Relaxed point defects in CdCa3O4 (Pm-3m)

Each is one defect in a periodic cell, named by the atoms that it adds and removes. Nearby atoms may have rearranged, and its site needn't be the most stable one. Unless it was free, the lattice is the bulk crystal's, which may come from another functional.

One O vacancy (Ca24Cd8O31, charge +2), loosely relaxed in r2SCAN:
63
Lattice="9.5374 0 0 0 9.5374 0 0 0 9.5374" pbc="T T T"
Cd 4.903 0 0
Ca 7.155 2.392 0
Ca 2.386 2.523 0
Cd 4.806 4.768 -0.001
Ca 2.383 7.011 0.003
Ca 7.152 7.142 0.004
O 0.038 9.536 2.32
O 4.729 9.536 2.322
Ca 7.151 0.001 2.392
Ca -0.001 2.38 2.382
O 2.384 2.361 2.355
Ca 4.77 2.38 2.382
O 7.154 2.378 2.376
O 0.008 4.766 2.353
Ca 2.384 4.774 2.406
O 4.76 4.766 2.353
Ca 7.152 4.771 2.39
Ca 0.007 7.152 2.38
O 2.392 7.186 2.358
Ca 4.779 7.152 2.38
O 7.161 7.163 2.378
Ca 2.383 0.006 2.523
Cd 4.806 0.001 4.767
Cd 9.506 0 4.768
O 0.01 2.361 4.766
Ca 2.386 2.407 4.768
O 4.763 2.361 4.767
Ca 7.155 2.391 4.769
O 2.386 4.768 4.766
Cd 4.792 4.769 4.766
O 7.155 4.767 4.767
Cd 9.518 4.769 4.766
Ca 2.383 7.127 4.77
Ca 7.152 7.143 4.77
O 0.007 7.177 4.765
O 4.759 7.178 4.766
O 2.385 9.536 4.766
O 7.157 9.536 4.767
Ca 2.386 0 7.009
Ca 7.156 0.007 7.141
Ca 2.385 4.768 7.126
Ca 7.154 4.774 7.143
O 4.732 0 7.213
Ca 0.002 2.383 7.152
O 2.388 2.355 7.181
Ca 4.774 2.383 7.151
O 7.156 2.381 7.161
O 0.009 4.768 7.18
O 4.761 4.769 7.181
Ca 0.004 7.153 7.151
O 2.389 7.18 7.183
Ca 4.774 7.154 7.15
O 7.157 7.167 7.164
O 0.041 9.536 7.214
Cd 9.407 0.001 9.536
O 0.042 2.318 9.536
O 4.732 2.316 9.535
O 2.388 4.767 9.535
O 7.155 4.767 9.535
Cd 9.505 4.77 9.535
O 0.038 7.22 9.534
O 4.727 7.223 9.533
O 7.155 9.536 9.535

One O vacancy (Ca24Cd8O31, charge +1, atomic moments summing to 0.4 μB), loosely relaxed in r2SCAN:
63
Lattice="9.5374 0 0 0 9.5374 0 0 0 9.5374" pbc="T T T"
Cd 4.812 0.001 -0.001
Ca 7.155 2.388 -0.001
O 0.019 0 2.368
O 4.752 0 2.368
Ca 7.155 0.001 2.387
Ca 0.001 2.383 2.382
O 2.386 2.369 2.368
Ca 4.771 2.383 2.382
O 7.155 2.382 2.38
O 0.006 4.769 2.374
Ca 2.385 4.766 2.402
O 4.765 4.769 2.375
Ca 7.154 4.77 2.386
Ca 0 7.155 2.382
O 2.385 7.164 2.369
Ca 4.77 7.155 2.382
O 7.154 7.157 2.379
Ca 2.383 9.535 2.47
O 2.386 0 4.768
Cd 4.8 0 4.765
O 7.156 0 4.767
Cd 9.511 0.001 4.769
O 0.007 2.378 4.768
Ca 2.386 2.404 4.766
O 4.766 2.378 4.768
Ca 7.155 2.387 4.768
O 2.387 4.769 4.767
Cd 4.785 4.769 4.767
O 7.155 4.769 4.768
Cd 9.526 4.769 4.766
Ca 2.386 7.134 4.768
O 0.006 7.16 4.767
O 4.765 7.16 4.768
Ca 7.155 7.151 4.767
Ca 2.388 0.001 7.067
Ca 2.386 4.77 7.133
Ca 7.155 4.767 7.15
Ca 7.155 9.536 7.148
O 0.02 0.001 7.166
O 4.753 0.001 7.165
Ca 0.001 2.383 7.154
O 2.386 2.372 7.165
Ca 4.771 2.383 7.154
O 7.154 2.38 7.156
O 0.007 4.769 7.16
O 4.766 4.769 7.16
Ca 0.001 7.155 7.153
O 2.386 7.168 7.165
Ca 4.771 7.155 7.154
O 7.154 7.156 7.155
O 7.155 0 9.536
O 0.02 2.368 9.536
O 4.753 2.367 9.536
Ca 2.385 2.471 9.535
O 2.387 4.77 9.536
Cd 4.799 4.767 9.535
O 7.155 4.769 9.536
Cd 9.511 4.771 9.536
Ca 2.387 7.069 9.536
O 0.019 7.17 9.536
O 4.752 7.17 9.536
Ca 7.154 7.15 9.536
Cd 9.498 9.536 9.534

One Ca vacancy (Ca23Cd8O32, charge -2), loosely relaxed in r2SCAN:
63
Lattice="9.5374 0 0 0 9.5374 0 0 0 9.5374" pbc="T T T"
Cd 4.768 0.027 0.019
Cd 4.768 4.751 0.019
Ca 2.371 7.155 0.012
Ca 7.164 7.156 0.012
Cd 9.536 0.072 0.067
Ca 2.319 2.387 0.06
Ca 7.216 2.387 0.06
Cd 9.536 4.704 0.065
Ca 2.318 0.068 2.381
Ca 7.218 0.064 2.38
O 2.53 2.389 2.383
Ca 4.774 2.388 2.381
O 7.012 2.386 2.382
Ca 2.316 4.712 2.383
Ca 7.215 4.707 2.379
O 4.766 4.789 2.382
O 9.535 4.897 2.381
Ca -0.001 7.159 2.382
O 2.397 7.158 2.383
Ca 4.769 7.155 2.382
O 7.14 7.155 2.383
O 0.001 9.42 2.382
O 4.767 9.522 2.381
Cd 4.769 0.027 4.743
Cd 9.536 0.07 4.7
Ca 2.317 2.388 4.707
Ca 7.216 2.388 4.703
Cd 0 4.703 4.697
Cd 4.769 4.752 4.743
O 2.391 0.003 4.765
O 7.147 0.004 4.764
O 4.766 2.391 4.783
O 2.385 4.772 4.766
O 7.153 4.773 4.765
O 0.002 7.157 4.78
Ca 2.374 7.156 4.755
O 4.769 7.155 4.772
Ca 7.166 7.157 4.754
O 9.535 2.386 4.882
Ca 7.164 0.015 7.148
Ca 0.001 2.386 7.147
O 4.769 4.778 7.148
Ca 7.165 4.758 7.149
Ca 4.769 7.156 7.15
O 4.768 9.534 7.149
O 9.536 9.525 7.149
Ca 2.371 0.016 7.15
O 2.398 2.387 7.151
Ca 4.769 2.388 7.15
O 7.141 2.387 7.151
O 0 4.784 7.153
Ca 2.372 4.757 7.151
Ca 0 7.155 7.152
O 2.392 7.155 7.152
O 7.145 7.155 7.152
O 0 2.387 9.412
O 2.387 0.002 9.535
O 7.148 0.002 9.532
O 4.768 2.388 9.516
O 2.389 4.771 9.535
O 7.147 4.772 9.533
O 4.767 7.157 9.528
O 9.536 7.155 9.522

One interstitial O atom (Ca24Cd8O33, charge -2), loosely relaxed in r2SCAN:
65
Lattice="9.5374 0 0 0 9.5374 0 0 0 9.5374" pbc="T T T"
Cd 4.884 0.008 0.008
Ca 2.349 2.344 0.007
Cd 4.755 4.753 0.011
O 7.078 4.815 0
Cd 0.009 4.88 0.005
O 4.819 7.073 0.001
Ca 7.134 7.128 0.009
O 1.043 1.034 1.038
Ca 2.349 0.007 2.347
Ca 0.007 2.343 2.345
Ca 4.766 2.391 2.389
O 7.143 2.382 2.384
Ca 2.392 4.773 2.389
O 4.788 4.784 2.409
Ca 7.159 4.761 2.383
O 9.536 4.78 2.413
O 7.126 7.124 2.382
Ca 9.531 7.149 2.43
O 2.385 7.15 2.383
Ca 4.763 7.152 2.383
O 4.782 9.533 2.416
Ca 7.151 9.528 2.432
O 2.519 2.524 2.523
O 9.33 9.332 2.787
Cd 4.755 0.01 4.753
O 7.076 0.002 4.815
Ca 2.391 2.39 4.769
O 4.787 2.409 4.784
Ca 7.158 2.385 4.763
O 9.536 2.414 4.783
Cd 0.013 4.753 4.752
O 2.409 4.784 4.785
Cd 4.766 4.764 4.764
O 7.137 4.772 4.77
O 0.002 7.076 4.817
O 4.771 7.131 4.771
Ca 2.384 7.153 4.761
Ca 7.158 7.158 4.761
O 2.417 9.533 4.781
Cd 0.01 0.006 4.88
O 4.819 0.002 7.073
Ca 7.132 0.008 7.128
O 2.384 2.379 7.147
O 7.128 2.381 7.127
O 0 4.817 7.077
O 4.769 4.771 7.132
Ca 0.01 7.131 7.132
O 2.383 7.122 7.125
Ca 2.435 9.526 7.149
O 9.534 9.534 7.145
Ca 4.764 2.384 7.153
Ca 9.532 2.433 7.15
Ca 2.382 4.758 7.154
Ca 7.154 4.761 7.156
Ca 4.764 7.158 7.158
O 7.155 7.154 7.153
O 9.333 2.782 9.335
O 2.794 9.33 9.329
Cd 9.42 9.427 9.425
O 4.783 2.416 9.533
Ca 7.151 2.433 9.532
O 2.416 4.78 9.533
Ca 2.433 7.15 9.531
O 9.535 7.147 9.533
O 7.144 9.533 9.532

One interstitial O atom (Ca24Cd8O33, charge -1, atomic moments summing to 0.9 μB), loosely relaxed in r2SCAN:
65
Lattice="9.5374 0 0 0 9.5374 0 0 0 9.5374" pbc="T T T"
O 4.783 2.4 0
Cd 4.759 4.741 0.005
O 2.429 4.777 0
O 7.108 4.794 -0.001
Ca 7.121 7.126 -0.001
Ca 2.273 2.304 0.052
O 0.647 0.916 1.21
Ca 2.348 0.011 2.357
O 4.796 0.003 2.397
Ca 7.187 0.005 2.397
Ca 4.774 2.387 2.375
O 7.161 2.392 2.387
O 0.004 4.807 2.416
Ca 2.416 4.77 2.377
O 4.788 4.785 2.401
Ca 7.14 4.775 2.384
Ca 0.015 7.112 2.405
O 7.151 7.144 2.373
O 2.4 7.155 2.376
Ca 4.775 7.168 2.382
O 2.472 2.467 2.458
Ca 9.511 2.499 2.46
O 9.451 9.311 2.788
Cd 4.772 0.015 4.742
O 2.432 0.004 4.777
O 7.122 0.006 4.786
O 0.005 2.424 4.795
Ca 2.412 2.391 4.767
O 4.786 2.405 4.778
Ca 7.143 2.39 4.77
Cd 0.023 4.78 4.771
O 2.416 4.78 4.774
Cd 4.776 4.77 4.763
O 7.148 4.773 4.767
O 0.005 7.105 4.794
O 4.777 7.146 4.766
Ca 2.394 7.159 4.76
Ca 7.159 7.16 4.756
Cd 0.03 0.017 4.894
Ca 2.45 0.004 7.145
Ca 7.115 0.008 7.12
Ca 0.012 2.437 7.135
O 7.15 2.382 7.14
O 0.002 4.808 7.084
O 4.774 4.77 7.133
Ca 0.014 7.108 7.106
O 2.389 7.148 7.142
Ca 4.773 7.146 7.145
O 7.163 7.158 7.149
O 0.009 9.535 7.11
O 4.805 9.534 7.096
O 2.393 2.379 7.157
Ca 4.766 2.388 7.173
Ca 2.394 4.758 7.164
Ca 7.151 4.766 7.153
Cd 9.407 9.322 9.271
O 9.476 2.725 9.362
O 2.644 9.451 9.425
Cd 4.834 0.01 9.534
Ca 7.197 2.411 9.533
Cd 0.02 4.86 9.521
O 0.006 7.114 9.523
O 4.8 7.109 9.53
Ca 2.439 7.158 9.531
O 7.14 9.528 9.521

One interstitial Ca atom (Ca25Cd8O32, charge +2), relaxed in r2SCAN:
65
Lattice="9.5374 0 0 0 9.5374 0 0 0 9.5374" pbc="T T T"
O 7.075 0.005 0.006
Ca 7.157 2.406 -0.001
O 7.158 4.765 0.008
O 0.006 7.077 0.004
Ca 7.068 7.067 0.014
Ca 2.407 7.156 0.001
O 4.765 7.156 0.009
Cd 4.773 9.535 -0.001
Ca 1.051 1.051 1.055
O 2.327 2.327 2.326
Ca 7.157 0 2.407
Ca 4.789 2.389 2.388
O 7.143 2.404 2.404
Ca 2.39 4.787 2.387
O 4.756 4.754 2.381
Ca 7.115 4.804 2.396
O 9.532 4.832 2.405
O 2.407 7.142 2.405
Ca 4.806 7.113 2.396
Ca 0.003 7.156 2.405
O 7.159 7.156 2.377
O 4.833 9.53 2.41
O 9.515 9.513 2.497
Ca 9.365 2.649 2.647
Ca 2.648 9.364 2.644
O 7.156 0.008 4.766
Ca 2.39 2.388 4.787
O 4.756 2.382 4.754
Ca 7.115 2.395 4.803
O 9.532 2.409 4.831
O 2.382 4.753 4.753
Cd 4.776 4.772 4.772
O 7.161 4.77 4.77
Cd 9.535 4.819 4.819
Ca 2.398 7.113 4.804
O 0.01 7.154 4.765
O 4.772 7.154 4.77
Ca 7.154 7.152 4.767
Cd 0.001 9.534 4.772
O 2.414 9.529 4.83
Cd 4.819 9.531 4.818
O 0.006 0.005 7.073
Ca 7.066 0.013 7.068
O 2.407 2.405 7.141
Ca 4.805 2.396 7.113
Ca 2.399 4.803 7.113
Ca 0.015 7.067 7.069
Ca 2.407 0 7.156
O 4.765 0.008 7.157
Ca 0.002 2.405 7.156
O 7.158 2.376 7.156
O 0.01 4.764 7.158
O 4.772 4.77 7.156
Ca 7.153 4.766 7.153
O 2.378 7.156 7.158
Ca 4.768 7.151 7.152
O 7.176 7.175 7.175
Cd 9.097 9.1 9.095
Ca 2.646 2.642 9.364
O 4.832 2.41 9.53
O 9.514 2.49 9.512
Cd 0.002 4.771 9.535
O 2.41 4.83 9.529
Cd 4.819 4.817 9.531
O 2.495 9.516 9.515

One interstitial Ca atom (Ca25Cd8O32, charge +1, atomic moments summing to 0.6 μB), relaxed in r2SCAN:
65
Lattice="9.5374 0 0 0 9.5374 0 0 0 9.5374" pbc="T T T"
O 2.584 0.01 0.011
Ca 7.176 2.39 0
O 0.012 2.579 0.008
O 7.134 4.752 0.006
O 4.754 7.131 0.006
Ca 7.06 7.058 0.005
Ca 2.391 7.174 0.002
Ca 1.026 1.024 1.026
O 2.338 2.336 2.334
Ca 7.177 0 2.39
Ca 4.797 2.389 2.388
O 7.158 2.402 2.402
Ca 2.391 4.795 2.389
O 4.758 4.756 2.393
Ca 7.119 4.802 2.392
O 9.534 4.843 2.438
Ca 4.804 7.117 2.392
Ca 0.002 7.174 2.39
O 2.405 7.156 2.403
O 7.16 7.158 2.371
O 4.845 9.532 2.44
O 0.013 0.009 2.583
Ca 9.393 2.652 2.651
Ca 2.653 9.392 2.65
O 7.134 0.005 4.754
Ca 2.391 2.389 4.794
O 4.758 2.393 4.755
Ca 7.119 2.391 4.802
O 9.534 2.438 4.842
O 2.394 4.756 4.756
Cd 4.775 4.772 4.772
O 7.145 4.766 4.767
Cd 9.532 4.814 4.815
O 0.007 7.132 4.754
Ca 2.394 7.117 4.803
O 4.768 7.141 4.767
Ca 7.151 7.15 4.759
Cd 0.001 9.536 4.786
O 2.44 9.532 4.843
Cd 4.816 9.529 4.814
O 9.516 9.519 6.993
O 4.753 0.006 7.131
Ca 7.059 0.004 7.06
Ca 4.803 2.392 7.116
O 0.007 4.752 7.132
Ca 2.394 4.802 7.117
O 4.768 4.767 7.14
Ca 7.151 4.758 7.15
Ca 0.005 7.057 7.061
Ca 2.39 0.001 7.175
Ca 0.002 2.389 7.174
O 2.405 2.403 7.155
O 7.159 2.37 7.158
Ca 4.759 7.15 7.15
O 2.37 7.158 7.159
O 7.163 7.162 7.163
Cd 9.081 9.079 9.078
Ca 2.65 2.648 9.391
O 4.844 2.439 9.531
Cd 0.001 4.784 9.536
O 2.44 4.842 9.532
Cd 4.816 4.813 9.529
O 9.517 6.993 9.52
Cd 4.787 9.536 9.536
O 6.996 9.515 9.516

One interstitial Cd atom (Ca24Cd9O32, charge +2), loosely relaxed in r2SCAN:
65
Lattice="9.5374 0 0 0 9.5374 0 0 0 9.5374" pbc="T T T"
Cd 4.788 0.014 0.016
O 7.054 0.01 0.012
O 4.839 2.423 0.003
Ca 7.161 2.406 0.004
Cd 0.017 4.786 0.015
O 2.421 4.838 0.004
Cd 4.817 4.815 0.003
O 7.165 4.761 0.011
O 0.011 7.057 0.01
Ca 7.055 7.051 0.024
Ca 2.407 7.161 0.005
O 4.764 7.16 0.01
Cd 0.938 0.93 0.933
O 2.293 2.29 2.291
O 4.842 0.003 2.424
Ca 7.162 0.005 2.407
Ca 4.79 2.394 2.393
O 7.148 2.405 2.405
O 0.006 4.84 2.418
Ca 2.396 4.788 2.395
O 4.763 4.76 2.391
Ca 7.132 4.795 2.403
O 2.407 7.146 2.405
Ca 4.798 7.129 2.402
Ca 0.007 7.162 2.406
O 7.157 7.155 2.378
O 9.518 9.519 2.529
Ca 9.411 2.632 2.629
Ca 2.635 9.409 2.631
Cd 0.018 0.015 4.787
O 2.425 0.003 4.839
Cd 4.818 0.003 4.817
O 7.163 0.01 4.764
O 0.004 2.421 4.838
Ca 2.394 2.395 4.788
O 4.762 2.392 4.76
Ca 7.13 2.403 4.795
Cd 0.005 4.815 4.816
O 2.389 4.761 4.762
Cd 4.782 4.78 4.78
O 7.167 4.776 4.777
Ca 2.404 7.129 4.795
O 0.012 7.162 4.764
O 4.778 7.16 4.776
Ca 7.157 7.155 4.763
O 0.011 0.008 7.055
Ca 7.053 0.024 7.054
O 2.407 2.406 7.146
Ca 4.797 2.404 7.129
Ca 2.405 4.795 7.13
Ca 0.025 7.051 7.056
Ca 2.407 0.005 7.161
O 4.763 0.01 7.162
Ca 0.007 2.404 7.16
O 7.157 2.378 7.155
O 0.012 4.76 7.164
O 4.778 4.777 7.161
Ca 7.157 4.763 7.156
O 2.379 7.155 7.154
Ca 4.764 7.154 7.154
O 7.182 7.183 7.182
Cd 9.028 9.031 9.028
Ca 2.631 2.629 9.41
O 9.517 2.524 9.518
O 2.533 9.517 9.516

One interstitial Cd atom (Ca24Cd9O32, charge +1, atomic moments summing to 0.7 μB), loosely relaxed in r2SCAN:
65
Lattice="9.5374 0 0 0 9.5374 0 0 0 9.5374" pbc="T T T"
O 2.633 0.017 0.017
Cd 4.808 0.013 0.013
O 4.85 2.444 0.002
Ca 7.183 2.397 0.011
O 0.02 2.632 0.013
Cd 0.015 4.807 0.013
O 2.445 4.848 0.003
Cd 4.807 4.805 0.002
O 7.135 4.751 0.009
Ca 7.039 7.037 0.017
O 4.753 7.133 0.01
Ca 2.398 7.181 0.011
Cd 0.879 0.879 0.881
O 2.309 2.306 2.305
O 4.851 0.003 2.444
Ca 7.184 0.01 2.397
Ca 4.803 2.392 2.391
O 7.168 2.404 2.404
O 0.005 4.848 2.444
Ca 2.395 4.801 2.392
O 4.763 4.76 2.402
Ca 7.134 4.796 2.401
Ca 4.798 7.132 2.401
Ca 0.013 7.18 2.398
O 2.406 7.165 2.404
O 7.164 7.162 2.37
O 0.02 0.013 2.634
Ca 9.447 2.624 2.623
Ca 2.625 9.444 2.623
Cd 0.015 0.012 4.808
O 2.445 0.003 4.849
Cd 4.808 0.002 4.806
O 7.135 0.009 4.753
O 0.005 2.443 4.847
Ca 2.394 2.392 4.8
O 4.762 2.401 4.76
Ca 7.133 2.4 4.796
Cd 0.005 4.806 4.806
O 2.403 4.761 4.76
Cd 4.78 4.778 4.778
O 7.151 4.774 4.774
O 0.01 7.134 4.754
Ca 2.402 7.132 4.796
O 4.776 7.147 4.775
Ca 7.155 7.153 4.757
Ca 7.038 0.016 7.039
Ca 0.017 7.036 7.04
O 9.521 9.522 6.997
O 4.752 0.009 7.133
Ca 4.797 2.401 7.131
O 0.01 4.752 7.134
Ca 2.402 4.796 7.131
O 4.775 4.775 7.146
Ca 2.398 0.011 7.181
Ca 0.012 2.397 7.179
O 2.406 2.405 7.164
O 7.164 2.369 7.162
Ca 7.154 4.756 7.153
O 2.37 7.162 7.163
Ca 4.757 7.153 7.154
O 7.174 7.172 7.174
Cd 9.002 9.002 9.002
Ca 2.623 2.622 9.443
O 9.522 6.997 9.524
O 6.997 9.52 9.521

O in place of one Ca atom (Ca23Cd8O33, charge -2), loosely relaxed in r2SCAN:
64
Lattice="9.5374 0 0 0 9.5374 0 0 0 9.5374" pbc="T T T"
Cd 4.779 0.02 0.022
O 7.162 0.002 0.006
Ca 2.322 2.379 0.045
Cd 4.786 4.734 0.025
O 7.168 4.757 0.009
Ca 2.381 7.148 0.012
Ca 7.174 7.151 0.005
Cd 0.017 0.076 0.085
Ca 7.274 2.375 0.076
Cd 0.025 4.694 0.068
Ca 2.322 0.044 2.385
Ca 7.237 0.029 2.384
O 8.166 2.148 2.392
O 2.428 2.378 2.385
Ca 4.603 2.385 2.385
O 6.716 2.479 2.381
Ca 2.31 4.715 2.385
O 4.76 4.786 2.385
Ca 7.245 4.753 2.384
O 0.017 4.905 2.384
Ca 0.019 7.133 2.384
O 2.414 7.145 2.384
O 7.149 7.143 2.384
Ca 4.769 7.15 2.384
O 0.049 9.342 2.383
O 4.773 9.523 2.384
Cd 4.779 0.02 4.747
Cd 0.017 0.075 4.684
Ca 2.324 2.379 4.726
Ca 7.274 2.376 4.69
Cd 0.025 4.692 4.699
Cd 4.786 4.735 4.744
O 7.158 0.002 4.761
O 4.771 2.378 4.783
O 2.405 4.767 4.771
O 7.171 4.758 4.759
O 0.006 7.146 4.787
Ca 2.382 7.148 4.757
O 4.781 7.146 4.775
Ca 7.174 7.152 4.763
O 2.404 9.529 4.772
O 0.042 2.385 4.935
Ca 2.377 0.01 7.153
Ca 7.173 0.014 7.152
Ca 0.016 2.379 7.153
O 2.418 2.38 7.154
Ca 4.783 2.38 7.153
O 7.156 2.38 7.153
Ca 7.176 4.746 7.153
O 0.007 4.786 7.155
Ca 2.383 4.751 7.153
O 4.783 4.771 7.153
O 2.398 7.149 7.153
Ca 4.772 7.149 7.153
O 7.151 7.149 7.153
Ca 0.008 7.153 7.153
O 0.004 9.515 7.151
O 4.778 9.526 7.154
O 0.041 2.385 9.372
O 4.771 2.376 9.524
O 2.407 4.767 9.536
O 0.005 7.144 9.518
O 4.781 7.147 9.531
O 2.401 9.529 9.534

O in place of one Ca atom (Ca23Cd8O33, charge -4), relaxed in r2SCAN:
64
Lattice="9.5374 0 0 0 9.5374 0 0 0 9.5374" pbc="T T T"
Ca 2.36 2.404 0.041
Ca 7.16 2.405 0.041
Ca 2.343 7.196 0.026
Ca 7.181 7.193 0.023
Cd 4.772 0.054 0.056
Cd 9.531 4.676 0.087
O 0.064 9.027 1.735
O 2.533 2.449 2.313
O 6.968 2.454 2.31
Ca 9.536 7.037 2.326
O 4.668 0.009 2.362
Ca 2.047 0.179 2.387
Ca 7.619 0.221 2.397
Ca 4.758 2.355 2.407
Ca 2.363 4.72 2.359
Ca 7.162 4.724 2.355
O 4.766 4.828 2.353
O 9.53 4.82 2.36
O 2.393 7.124 2.388
O 7.151 7.15 2.384
Ca 4.769 7.233 2.361
O 9.431 1.274 3.488
Ca 7.607 2.361 4.55
Ca 2.032 2.377 4.578
Cd 4.771 0.088 4.675
Cd 4.771 4.706 4.708
O 2.445 4.831 4.736
O 7.099 4.819 4.73
Cd 0.004 4.971 4.654
Ca 2.449 7.172 4.726
Ca 7.09 7.18 4.721
O 4.683 2.4 4.752
O 4.768 7.165 4.766
O 9.535 7.165 4.778
O 2.427 9.515 4.787
O 7.069 9.515 4.781
Cd 0.027 9.38 4.918
O 0.051 3.028 5.276
Ca 2.451 0.035 7.129
O 4.77 -0.001 7.134
Ca 7.091 0.036 7.117
Ca 4.764 2.405 7.064
Ca 2.345 4.734 7.108
Ca 7.186 4.735 7.103
O 4.769 4.788 7.122
O 2.384 7.165 7.133
O 7.148 7.167 7.13
O 9.536 9.523 7.131
O 2.388 2.372 7.171
O 7.147 2.374 7.156
Ca 9.534 7.105 7.197
Ca 4.767 7.152 7.151
Ca 9.534 2.437 7.263
O 9.531 4.852 7.333
Cd 0.003 0.104 9.329
O 2.449 0.028 9.467
O 7.101 0.029 9.48
O 4.764 2.408 9.47
O 9.527 2.401 9.479
O 2.447 4.791 9.509
Cd 4.764 4.766 9.531
O 7.081 4.79 9.507
O 9.528 6.97 9.451
O 4.767 7.176 9.514

O in place of one Ca atom (Ca23Cd8O33, charge -1, atomic moments summing to 0.9 μB), loosely relaxed in r2SCAN:
64
Lattice="9.5374 0 0 0 9.5374 0 0 0 9.5374" pbc="T T T"
Cd 4.764 0.01 0.008
Cd 4.772 4.745 0.012
O 7.157 4.75 0.015
O 2.399 4.767 0.002
Ca 2.379 7.148 0.01
O 2.387 9.53 0.003
O 7.155 9.536 0.006
Cd 0.008 0.059 0.052
Ca 2.328 2.379 0.054
Cd 0.015 4.707 0.059
O 8.294 2.16 2.286
Ca 2.325 0.055 2.386
O 2.499 2.378 2.386
Ca 4.68 2.378 2.385
O 6.894 2.424 2.389
Ca 2.312 4.706 2.385
O 4.783 4.762 2.384
Ca 7.21 4.804 2.387
O 9.52 4.898 2.385
Ca 0.015 7.139 2.388
Ca 4.746 7.144 2.383
O 7.134 7.15 2.383
O 2.391 7.153 2.386
O 9.525 9.383 2.398
O 4.78 9.529 2.381
Ca 7.194 9.494 2.373
O 7.158 0.009 4.749
Cd 0.016 0.068 4.73
Ca 2.319 2.379 4.721
Cd 0.02 4.697 4.718
Cd 4.772 0.014 4.757
O 4.793 2.378 4.769
Ca 7.251 2.383 4.771
Cd 4.776 4.745 4.756
O 2.4 4.767 4.768
O 7.165 4.756 4.758
Ca 2.381 7.148 4.763
O 4.782 7.149 4.768
O 0.004 7.152 4.78
Ca 7.174 7.15 4.772
O 2.398 9.53 4.769
O 0.019 2.381 4.939
Ca 7.169 0.001 7.149
Ca 2.379 0.011 7.154
Ca 0.024 2.383 7.163
O 2.413 2.384 7.159
Ca 4.768 2.381 7.151
O 7.147 2.381 7.154
O 0.005 4.783 7.161
Ca 2.382 4.759 7.154
O 4.782 4.768 7.152
Ca 7.174 4.761 7.154
Ca 0.012 7.15 7.154
Ca 4.771 7.149 7.151
O 2.398 7.154 7.155
O 7.152 7.151 7.152
O 0.001 9.52 7.16
O 4.778 9.531 7.153
O 0.016 2.389 9.403
O 4.785 2.376 9.535
Ca 7.23 2.368 9.532
O 4.778 7.149 9.535
Ca 7.169 7.145 9.531
O 0.001 7.154 9.532

O in place of one Ca atom (Ca23Cd8O33, charge -3, atomic moments summing to 0.9 μB), loosely relaxed in r2SCAN:
64
Lattice="9.5374 0 0 0 9.5374 0 0 0 9.5374" pbc="T T T"
Cd 4.768 0.057 0.035
Ca 2.344 2.404 0.035
Ca 7.187 2.403 0.03
Ca 2.368 7.179 0.01
Ca 7.167 7.179 0.015
Cd 9.534 4.703 0.057
O 0.004 9.181 1.955
O 2.548 2.438 2.323
O 6.97 2.445 2.315
O 4.768 4.822 2.349
Ca 9.536 7.071 2.325
O 4.757 0.007 2.364
Ca 2.154 0.145 2.378
Ca 7.397 0.156 2.383
Ca 4.761 2.378 2.384
Ca 2.346 4.725 2.362
Ca 7.189 4.729 2.358
O 9.536 4.841 2.352
O 2.394 7.158 2.376
Ca 4.767 7.206 2.36
O 7.141 7.164 2.38
O 9.497 1.347 3.415
Ca 2.159 2.388 4.617
Ca 7.401 2.378 4.601
Cd 4.768 0.064 4.696
Cd 4.769 4.725 4.704
O 2.424 4.808 4.746
O 7.113 4.803 4.742
Cd 0.001 4.878 4.674
Ca 2.427 7.165 4.727
Ca 7.111 7.163 4.732
O 4.756 2.396 4.755
O 0 7.159 4.769
O 4.767 7.162 4.763
O 2.421 9.526 4.778
O 7.102 9.52 4.779
Cd 0.009 9.4 4.9
O 0.008 2.809 5.118
Ca 2.426 0.031 7.14
O 4.767 0.002 7.136
Ca 7.11 0.03 7.137
O 2.394 2.381 7.14
Ca 4.769 2.405 7.092
O 7.144 2.381 7.134
Ca 2.369 4.746 7.124
Ca 7.169 4.747 7.119
O 4.769 4.791 7.121
O 2.389 7.162 7.132
Ca 4.768 7.156 7.146
O 7.146 7.163 7.137
O 9.536 9.532 7.141
Ca 0 2.438 7.228
O -0.001 4.839 7.235
Ca 9.535 7.125 7.178
Cd 9.534 0.087 9.422
O 2.422 0.02 9.495
O 7.112 0.019 9.497
O 4.766 2.412 9.476
O 9.535 2.409 9.454
O 2.422 4.789 9.513
Cd 4.767 4.764 9.532
O 7.112 4.788 9.51
O 9.536 7.065 9.464
O 4.767 7.176 9.511

O in place of one Cd atom (Ca24Cd7O33, charge -2), loosely relaxed in r2SCAN:
64
Lattice="9.5374 0 0 0 9.5374 0 0 0 9.5374" pbc="T T T"
O 2.402 4.736 0.005
O 7.137 4.735 0.002
Cd 0.001 4.928 0.039
O 0 7.082 0.001
Ca 7.171 7.169 0.002
O 9.531 1.448 0.376
Ca 2.334 9.522 2.339
Ca 7.21 9.517 2.329
Ca 4.771 2.342 2.355
O 2.387 2.371 2.381
O 7.151 2.367 2.387
O 0.003 4.743 2.401
Ca 2.39 4.746 2.373
O 4.772 4.74 2.403
Ca 7.154 4.741 2.37
O 2.382 7.132 2.375
Ca 4.767 7.137 2.372
O 7.153 7.126 2.385
Ca 9.535 7.179 2.363
O 4.771 9.508 2.439
Ca 0.001 2.334 2.453
O 0.002 9.48 2.628
Ca 2.409 2.341 4.758
Ca 7.128 2.341 4.762
O 0 2.428 4.755
O 4.769 2.379 4.761
O 2.402 4.734 4.768
Cd 4.771 4.728 4.769
O 7.139 4.733 4.765
Cd 0.002 4.757 4.774
O 0.002 7.054 4.768
Ca 2.385 7.126 4.76
O 4.771 7.076 4.764
Ca 7.156 7.126 4.771
Cd 0.001 9.469 4.782
O 2.446 9.504 4.766
Cd 4.77 9.492 4.758
O 7.093 9.503 4.76
O 9.536 9.493 6.949
Ca 0.004 2.284 7.042
O 2.391 2.329 7.136
O 7.156 2.333 7.14
O -0.001 4.75 7.127
O 4.768 4.726 7.13
O 2.386 7.111 7.145
O 4.766 9.493 7.081
Ca 4.773 2.334 7.169
Ca 2.363 4.718 7.173
Ca 7.171 4.722 7.167
Ca 4.769 7.114 7.155
O 7.154 7.114 7.155
Ca 0.001 7.167 7.179
Ca 2.356 9.493 7.185
Ca 7.177 9.497 7.178
O 0.008 2.79 9.222
Ca 2.299 2.27 9.532
Ca 7.244 2.271 9.535
O 4.771 2.407 9.53
Cd 4.768 4.72 9.533
O 4.77 7.04 9.533
Ca 2.368 7.17 9.528
O 2.61 9.482 9.528
Cd 4.772 9.501 9.533
O 6.933 9.48 9.52
